Relaxed surfaces of S2MgZn (P3m1)

Miller indices refer to the conventional cell with roughly a = 3.7 Å, c = 6.2 Å. A slab's termination, or an adsorbate's site, needn't be the most stable one. Unless it was free, the lattice is the bulk crystal's, which may come from another functional.

A (10-12) slab (7 Mg, 14 S and 7 Zn atoms), relaxed in r2SCAN with the first 12 atoms held:
28
Lattice="3.7839 0 0 0 9.0389 0 0 0 29.5131" pbc="T T F"
Mg 0 3.966 11.673
S 1.892 5.492 11.694
Zn 1.892 7.043 13.326
S 0 8.517 13.293
Mg 1.892 1.59 13.93
S 0 3.116 13.95
S 1.892 6.141 15.55
Zn 0 4.667 15.583
S 1.892 0.74 16.207
Mg 0 8.253 16.187
Zn 1.892 2.291 17.84
S 0 3.765 17.806
S 1.892 1.607 6.883
Mg 0 0.444 7.575
Zn 1.892 2.865 8.777
S 0 4.243 9.036
S 0 7.795 9.252
Mg 1.892 6.168 9.418
Zn 0 0.281 11.021
S 1.892 1.711 10.996
Mg 1.892 5.875 18.545
S 0 7.424 18.526
S 1.892 1.5 20.051
Zn 0 8.99 20.216
Mg 0 3.401 20.381
S 1.892 4.882 20.875
Zn 1.892 6.903 21.891
S 0 8.064 22.325

A (11-20) slab (7 Mg, 14 S and 7 Zn atoms), relaxed in r2SCAN:
28
Lattice="6.2249 0 0 0 6.5538 0 0 0 25.6716" pbc="T T F"
S 2.88 4.205 6.734
S 0.054 0.001 7.288
Mg 1.721 2.211 7.483
Zn 4.909 4.703 7.454
Mg 1.841 5.353 8.685
S 2.989 0.959 9.033
Zn 5.245 1.08 9.044
S 6.127 3.327 8.978
S 2.877 4.336 10.8
Mg 1.917 2.071 10.933
S 6.164 0.074 11
Zn 5.138 4.468 10.982
S 2.932 1.023 12.836
Zn 5.183 1.141 12.836
S 6.133 3.367 12.836
Mg 1.861 5.357 12.836
S 6.164 0.074 14.671
Mg 1.917 2.071 14.739
Zn 5.138 4.468 14.69
S 2.877 4.336 14.872
S 2.989 0.959 16.639
Zn 5.245 1.08 16.628
S 6.127 3.327 16.693
Mg 1.841 5.353 16.986
Mg 1.721 2.211 18.188
Zn 4.909 4.703 18.218
S 0.054 0.001 18.384
S 2.88 4.205 18.937

A (20-21) slab (7 Mg, 14 S and 7 Zn atoms), relaxed in r2SCAN with the first 10 atoms held:
28
Lattice="3.7839 0 0 1.8919 12.8738 0 0 0 25.1806" pbc="T T F"
Zn 3.784 3.87 10.902
Mg 1.892 0.384 11.114
S 1.892 11.126 11.683
S 3.784 7.712 11.913
Zn 3.784 9.889 12.487
Mg 1.892 6.404 12.699
S 3.784 4.272 13.267
S 1.892 0.858 13.498
Zn 1.892 3.036 14.071
Mg 1.892 12.424 14.283
S 1.892 2.117 6.826
Mg 3.784 0.811 7.782
S 1.892 8.617 8.386
Zn 1.892 3.205 8.676
S 3.784 12.04 8.786
Zn 1.892 10.686 9.27
Mg 3.784 7.769 9.482
S 1.892 5.011 10.044
S 3.784 1.766 10.208
S 3.784 10.35 14.758
S 1.892 6.936 15.147
Mg 3.784 5.525 15.567
Zn 1.892 9.181 15.816
S 1.892 3.572 16.395
Zn 3.784 2.188 16.66
S 3.784 0.032 16.793
Mg 3.784 11.193 17.375
S 1.892 9.759 17.969

A (10-13) slab (7 Mg, 14 S and 7 Zn atoms), relaxed in r2SCAN with the first 12 atoms held:
28
Lattice="3.7839 0 0 1.8919 11.6358 0 0 0 25.5566" pbc="T T F"
Mg 1.892 5.234 10.666
S 3.784 6.727 10.982
Zn 1.892 10.7 11.131
S 1.892 0.518 11.384
Mg 3.784 2.466 12.419
S 1.892 3.959 12.735
Zn 3.784 7.932 12.884
S 1.892 9.385 13.137
Mg 3.784 11.333 14.172
S 3.784 1.19 14.488
Zn 1.892 5.163 14.637
S 3.784 6.616 14.89
S 1.892 1.117 7.201
Mg 1.892 11.47 7.62
S 1.892 6.097 7.759
Zn 3.784 4.905 8.09
Mg 3.784 8.019 9.013
S 1.892 9.572 9.031
Zn 1.892 1.823 9.394
S 3.784 3.257 9.632
S 3.784 10.002 16.276
Zn 3.784 2.426 16.504
S 1.892 3.869 16.557
Mg 1.892 8.523 16.626
Mg 3.784 5.764 17.533
Zn 1.892 0.072 17.772
S 3.784 1.117 18.396
S 1.892 6.962 18.357
